Relaxed structures: PdNb2Te6

In a sheet of PdNb2Te6, one Nb atom in 6 was replaced by Mo, Sn or Ir. All runs used one cell of 27 atoms, in which the atoms and the in-plane lattice relaxed.

A sheet of PdNb2Te6, relaxed in r2SCAN:
27
Lattice="1.8655 -10.6323 0 9.0682 7.0709 0 0 0 17.2544" pbc="T T F"
Te 2.787 -6.817 6.51
Te 2.165 -3.273 6.51
Te 1.543 0.271 6.51
Te 8.855 -3.926 7.058
Te 8.233 -0.382 7.058
Te 7.611 3.162 7.058
Te 6.09 -6.238 7.175
Te 5.468 -2.694 7.175
Te 4.846 0.85 7.175
Nb 4.461 -8.35 8.185
Nb 3.839 -4.806 8.185
Nb 3.217 -1.262 8.185
Pd 1.244 -7.088 8.627
Pd 0.622 -3.544 8.627
Pd 0 0 8.627
Nb 7.716 -2.299 9.069
Nb 7.094 1.245 9.069
Nb 6.473 4.789 9.069
Te 6.087 -4.412 10.08
Te 5.466 -0.868 10.08
Te 4.844 2.676 10.08
Te 3.322 -6.723 10.196
Te 2.701 -3.179 10.196
Te 2.079 0.365 10.196
Te 9.391 -3.832 10.744
Te 8.769 -0.288 10.744
Te 8.147 3.256 10.744

A sheet of PdNb2Te6, relaxed in PBEsol:
27
Lattice="1.8183 -10.3635 0 8.8054 6.8862 0 0 0 17.2544" pbc="T T F"
Te 2.676 -6.652 6.475
Te 2.07 -3.198 6.475
Te 1.464 0.257 6.475
Te 8.599 -3.832 7.007
Te 7.993 -0.378 7.007
Te 7.387 3.076 7.007
Te 5.919 -6.083 7.198
Te 5.313 -2.629 7.198
Te 4.707 0.826 7.198
Nb 4.279 -8.151 8.209
Nb 3.673 -4.697 8.209
Nb 3.066 -1.242 8.209
Pd 1.212 -6.909 8.627
Pd 0.606 -3.454 8.627
Pd 0 0 8.627
Nb 7.557 -2.235 9.045
Nb 6.951 1.22 9.045
Nb 6.345 4.674 9.045
Te 5.917 -4.303 10.056
Te 5.31 -0.849 10.056
Te 4.704 2.606 10.056
Te 3.237 -6.554 10.247
Te 2.631 -3.099 10.247
Te 2.025 0.355 10.247
Te 9.16 -3.734 10.78
Te 8.554 -0.28 10.78
Te 7.948 3.175 10.78

Mo substituting for Nb in a sheet of PdNb2Te6, 1 in 6, relaxed in r2SCAN:
27
Lattice="1.8628 -10.6171 0 9.0075 7.0524 0 0 0 17.2544" pbc="T T F"
Te 2.838 -6.844 6.522
Te 2.121 -3.276 6.549
Te 1.58 0.324 6.522
Te 8.809 -3.937 7.046
Te 8.184 -0.378 7.046
Te 7.55 3.149 7.051
Te 6.047 -6.257 7.177
Te 5.425 -2.696 7.162
Te 4.798 0.864 7.177
Mo 4.45 -8.339 8.201
Nb 3.812 -4.823 8.202
Nb 3.185 -1.245 8.202
Pd 1.268 -7.085 8.609
Pd 0.023 0.015 8.609
Pd 9.59 3.507 8.661
Nb 7.683 -2.3 9.051
Nb 7.051 1.242 9.065
Nb 6.432 4.772 9.065
Te 4.782 2.663 10.04
Te 6.052 -4.409 10.084
Te 5.431 -0.872 10.084
Te 3.328 -6.741 10.182
Te 2.672 -3.179 10.215
Te 2.076 0.393 10.182
Te 9.352 -3.825 10.723
Te 8.733 -0.297 10.723
Te 8.041 3.235 10.785

Mo substituting for Nb in a sheet of PdNb2Te6, 1 in 6, relaxed in PBEsol:
27
Lattice="1.8116 -10.3253 0 8.7443 6.8558 0 0 0 17.2544" pbc="T T F"
Te 2.72 -6.659 6.489
Te 2.025 -3.192 6.511
Te 1.498 0.304 6.489
Te 8.549 -3.828 6.987
Te 7.943 -0.374 6.987
Te 7.331 3.06 6.989
Te 5.88 -6.084 7.191
Te 5.27 -2.623 7.18
Te 4.666 0.839 7.191
Mo 4.272 -8.12 8.221
Nb 3.646 -4.701 8.228
Nb 3.035 -1.222 8.228
Pd 1.825 -10.303 8.613
Pd 1.228 -6.9 8.613
Pd 9.31 3.407 8.66
Nb 7.517 -2.229 9.021
Nb 6.908 1.214 9.033
Nb 6.305 4.652 9.033
Te 4.647 2.589 10.034
Te 5.875 -4.289 10.074
Te 5.271 -0.851 10.074
Te 3.237 -6.557 10.234
Te 2.019 0.384 10.234
Te 2.597 -3.092 10.268
Te 9.111 -3.718 10.767
Te 8.509 -0.286 10.767
Te 7.843 3.15 10.818

Sn substituting for Nb in a sheet of PdNb2Te6, 1 in 6, relaxed in r2SCAN:
27
Lattice="1.9189 -10.9367 0 9.0633 7.2269 0 0 0 17.2544" pbc="T T F"
Te 2.238 -3.365 6.298
Te 2.672 -6.793 6.532
Te 1.479 0.006 6.532
Te 8.823 -4.079 7.069
Te 8.186 -0.452 7.069
Te 7.606 3.213 7.107
Te 6.144 -6.332 7.174
Te 5.595 -2.776 7.173
Te 4.901 0.754 7.174
Nb 3.891 -4.83 8.099
Nb 3.293 -1.425 8.099
Sn 4.575 -8.592 8.423
Pd 0.769 -3.623 8.498
Pd 10.178 0.214 8.635
Pd 9.004 6.909 8.635
Nb 7.749 -2.398 9.107
Nb 7.098 1.218 9.093
Nb 6.449 4.916 9.093
Te 6.118 -4.542 10.057
Te 5.486 -0.938 10.057
Te 3.227 -6.63 10.17
Te 2.808 -3.265 10.151
Te 2.057 0.042 10.17
Te 5.072 2.769 10.393
Te 8.285 3.333 10.586
Te 9.387 -4.003 10.771
Te 8.743 -0.331 10.771

Sn substituting for Nb in a sheet of PdNb2Te6, 1 in 6, relaxed in PBEsol:
27
Lattice="1.8843 -10.7396 0 8.5753 7.0397 0 0 0 17.2544" pbc="T T F"
Te 2.017 -3.336 6.337
Te 2.534 -6.516 6.359
Te 1.42 -0.17 6.359
Te 8.43 -4.076 7.018
Te 7.795 -0.457 7.018
Te 7.109 3.092 7.077
Te 5.846 -6.245 7.217
Te 5.322 -2.756 7.176
Te 4.627 0.702 7.217
Sn 4.033 -8.518 8.098
Nb 3.632 -4.753 8.212
Nb 3.054 -1.454 8.212
Pd 0.658 -3.575 8.582
Pd 9.761 0.268 8.586
Pd 8.641 6.65 8.586
Nb 7.51 -2.372 9.053
Nb 6.799 1.175 9.1
Nb 6.165 4.79 9.1
Te 5.858 -4.457 10.077
Te 5.247 -0.975 10.077
Te 3.24 -6.578 10.242
Te 2.064 0.128 10.242
Te 2.635 -3.228 10.309
Te 4.797 2.687 10.392
Te 9.091 -3.944 10.759
Te 8.462 -0.356 10.759
Te 7.801 3.214 10.771

Ir substituting for Nb in a sheet of PdNb2Te6, 1 in 6, relaxed in r2SCAN:
27
Lattice="1.8683 -10.6483 0 9.1119 7.0868 0 0 0 17.2544" pbc="T T F"
Te 2.163 -3.279 6.469
Te 2.894 -6.944 6.716
Te 1.603 0.415 6.716
Te 8.851 -3.935 7.04
Te 8.228 -0.385 7.04
Te 6.134 -6.272 7.124
Te 4.878 0.887 7.124
Te 7.644 3.171 7.06
Te 5.52 -2.69 7.178
Nb 3.875 -4.76 8.155
Nb 3.269 -1.304 8.155
Ir 4.737 -8.316 8.285
Pd 0.636 -3.547 8.603
Pd 10.253 0.068 8.652
Pd 9.04 6.976 8.652
Nb 7.11 1.225 9.042
Nb 6.479 4.818 9.042
Nb 7.74 -2.301 9.07
Te 3.324 -6.773 10.069
Te 6.087 -4.414 10.077
Te 5.467 -0.876 10.077
Te 2.066 0.401 10.069
Te 4.857 2.681 10.073
Te 2.726 -3.18 10.19
Te 8.171 3.263 10.705
Te 9.362 -3.849 10.777
Te 8.738 -0.293 10.777

Ir substituting for Nb in a sheet of PdNb2Te6, 1 in 6, relaxed in PBEsol:
27
Lattice="1.7978 -10.2465 0 8.8809 6.8392 0 0 0 17.2544" pbc="T T F"
Te 2.039 -3.163 6.541
Te 2.761 -6.698 6.622
Te 1.514 0.407 6.622
Te 8.632 -3.782 6.968
Te 8.027 -0.336 6.968
Te 7.441 3.066 6.995
Te 6.012 -6.03 7.103
Te 4.798 0.885 7.103
Te 5.345 -2.583 7.192
Nb 3.728 -4.663 8.212
Nb 3.117 -1.177 8.212
Ir 4.565 -8.001 8.281
Pd 9.97 0.244 8.618
Pd 8.858 6.58 8.618
Pd 9.421 3.413 8.675
Nb 7.596 -2.188 9.009
Nb 6.967 1.222 9.014
Nb 6.367 4.638 9.014
Te 5.916 -4.246 10.087
Te 5.316 -0.824 10.087
Te 4.731 2.59 10.073
Te 3.193 -6.56 10.156
Te 2.632 -3.059 10.241
Te 1.968 0.424 10.156
Te 9.178 -3.671 10.771
Te 8.579 -0.255 10.771
Te 7.912 3.149 10.826
